Relaxed surfaces of La2Pt3GaSi4 (Ibam)

Miller indices refer to the conventional cell with roughly a = 10.2 Å, b = 11.8 Å, c = 6.2 Å. A slab's termination, or an adsorbate's site, needn't be the most stable one. Unless it was free, the lattice is the bulk crystal's, which may come from another functional.

A (101) slab (4 Ga, 8 La, 12 Pt and 16 Si atoms), relaxed in RPBE:
40
Lattice="8.4663 0 0 -0.0245 8.4662 0 0 0 24.9436" pbc="T T F"
Si 7.427 0.924 8.018
Pt 2.841 5.306 8.171
Ga 2.697 2.773 8.374
Si 5.09 0.557 8.494
La 5.841 3.737 8.452
Si 0.379 5.191 8.541
La 1.864 8.164 8.615
Pt 7.133 7.086 8.728
Si 4.691 6.617 8.974
Pt 0.203 2.714 9.1
Pt 4.218 1.827 10.454
Si 8.368 6.411 10.712
Ga 1.684 1.723 11.066
Si 7.91 3.959 11.073
La 2.642 4.831 11.062
Si 3.962 7.902 11.107
Pt 5.901 5.924 11.159
La 7.051 0.735 11.298
Si 5.447 3.514 11.698
Pt 1.616 7.679 11.891
Pt 0.603 3.038 13.053
Si 5.238 7.202 13.246
La 3.659 1.515 13.645
Si 6.723 2.815 13.837
Pt 4.784 4.792 13.784
Ga 0.56 0.528 13.877
La 8.043 5.885 13.882
Si 2.776 6.757 13.871
Si 2.317 4.306 14.231
Pt 6.492 0.423 14.49
Pt 2.016 8.002 15.843
Si 5.994 4.099 15.97
Pt 3.552 3.63 16.216
La 0.355 2.552 16.329
Si 5.62 1.694 16.449
Si 1.84 5.525 16.402
La 4.844 6.979 16.492
Ga 7.988 7.944 16.57
Pt 7.845 5.41 16.772
Si 3.282 1.326 16.926

A (101) slab with H added as an adsorbate (4 Ga, 1 H, 8 La, 12 Pt and 16 Si atoms), relaxed in RPBE with the first 22 atoms held:
41
Lattice="8.4663 0 0 -0.0245 8.4662 0 0 0 24.9436" pbc="T T F"
Si 7.427 0.924 6.768
Pt 2.841 5.306 6.921
Ga 2.697 2.773 7.124
Si 5.09 0.557 7.244
La 5.841 3.737 7.202
Si 0.379 5.191 7.291
La 1.864 8.164 7.365
Pt 7.133 7.086 7.478
Si 4.691 6.617 7.724
Pt 0.203 2.714 7.85
Pt 4.218 1.827 9.204
Si 8.368 6.411 9.462
Ga 1.684 1.723 9.816
Si 7.91 3.959 9.823
La 2.642 4.831 9.812
Pt 5.901 5.924 9.909
Si 3.962 7.902 9.857
La 7.051 0.735 10.048
Si 5.447 3.514 10.448
Pt 1.616 7.679 10.641
Pt 0.603 3.038 11.803
Si 5.238 7.202 11.996
La 3.639 1.501 12.421
Pt 4.797 4.784 12.544
Ga 0.531 0.526 12.618
Si 6.717 2.818 12.57
La 8.055 5.901 12.625
Si 2.779 6.746 12.616
Si 2.323 4.305 12.975
Pt 6.463 0.436 13.262
Pt 2.012 8.02 14.584
Si 6.023 4.092 14.723
Pt 3.594 3.588 14.927
La 0.337 2.583 15.039
Si 1.854 5.538 15.133
Si 5.635 1.693 15.234
La 4.853 6.945 15.211
Ga 7.999 7.962 15.315
Pt 7.853 5.436 15.513
Si 3.289 1.3 15.761
H 3.091 1.346 17.268

A (101) slab with H added as an adsorbate (4 Ga, 1 H, 8 La, 12 Pt and 16 Si atoms), relaxed in RPBE with the first 22 atoms held:
41
Lattice="8.4663 0 0 -0.0245 8.4662 0 0 0 24.9436" pbc="T T F"
Si 7.427 0.924 6.768
Pt 2.841 5.306 6.921
Ga 2.697 2.773 7.124
Si 5.09 0.557 7.244
La 5.841 3.737 7.202
Si 0.379 5.191 7.291
La 1.864 8.164 7.365
Pt 7.133 7.086 7.478
Si 4.691 6.617 7.724
Pt 0.203 2.714 7.85
Pt 4.218 1.827 9.204
Si 8.368 6.411 9.462
Ga 1.684 1.723 9.816
Si 7.91 3.959 9.823
La 2.642 4.831 9.812
Pt 5.901 5.924 9.909
Si 3.962 7.902 9.857
La 7.051 0.735 10.048
Si 5.447 3.514 10.448
Pt 1.616 7.679 10.641
Pt 0.603 3.038 11.803
Si 5.238 7.202 11.996
La 3.643 1.492 12.382
Pt 4.766 4.807 12.509
Ga 0.535 0.524 12.623
Si 6.731 2.796 12.569
La 8.057 5.871 12.612
Si 2.795 6.741 12.596
Si 2.327 4.273 13.009
Pt 6.462 0.444 13.339
Si 5.981 4.18 14.613
Pt 1.981 7.942 14.56
Pt 3.59 3.536 14.99
La 0.344 2.527 15.091
Si 5.462 1.736 15.178
Si 1.836 5.47 15.162
La 4.788 6.937 15.249
Ga 7.962 7.888 15.263
Pt 7.842 5.381 15.519
Si 3.164 1.259 15.74
H 6.383 1.82 16.416

A (101) slab with H added as an adsorbate (4 Ga, 1 H, 8 La, 12 Pt and 16 Si atoms), relaxed in RPBE with the first 22 atoms held:
41
Lattice="8.4663 0 0 -0.0245 8.4662 0 0 0 24.9436" pbc="T T F"
Si 7.427 0.924 6.768
Pt 2.841 5.306 6.921
Ga 2.697 2.773 7.124
Si 5.09 0.557 7.244
La 5.841 3.737 7.202
Si 0.379 5.191 7.291
La 1.864 8.164 7.365
Pt 7.133 7.086 7.478
Si 4.691 6.617 7.724
Pt 0.203 2.714 7.85
Pt 4.218 1.827 9.204
Si 8.368 6.411 9.462
Ga 1.684 1.723 9.816
Si 7.91 3.959 9.823
La 2.642 4.831 9.812
Pt 5.901 5.924 9.909
Si 3.962 7.902 9.857
La 7.051 0.735 10.048
Si 5.447 3.514 10.448
Pt 1.616 7.679 10.641
Pt 0.603 3.038 11.803
Si 5.238 7.202 11.996
La 3.655 1.501 12.371
Pt 4.778 4.79 12.543
Ga 0.556 0.548 12.636
Si 6.722 2.812 12.569
Si 2.811 6.72 12.568
La 8.044 5.911 12.666
Si 2.301 4.29 12.981
Pt 6.498 0.431 13.292
Pt 2.043 7.945 14.512
Si 5.998 4.109 14.711
Pt 3.553 3.587 14.939
Si 5.517 1.726 15.136
Si 1.83 5.498 15.149
La 0.322 2.526 15.154
La 4.82 6.951 15.241
Ga 8.011 7.946 15.318
Pt 7.829 5.424 15.503
Si 3.22 1.283 15.663
H 8.059 0.671 16.493
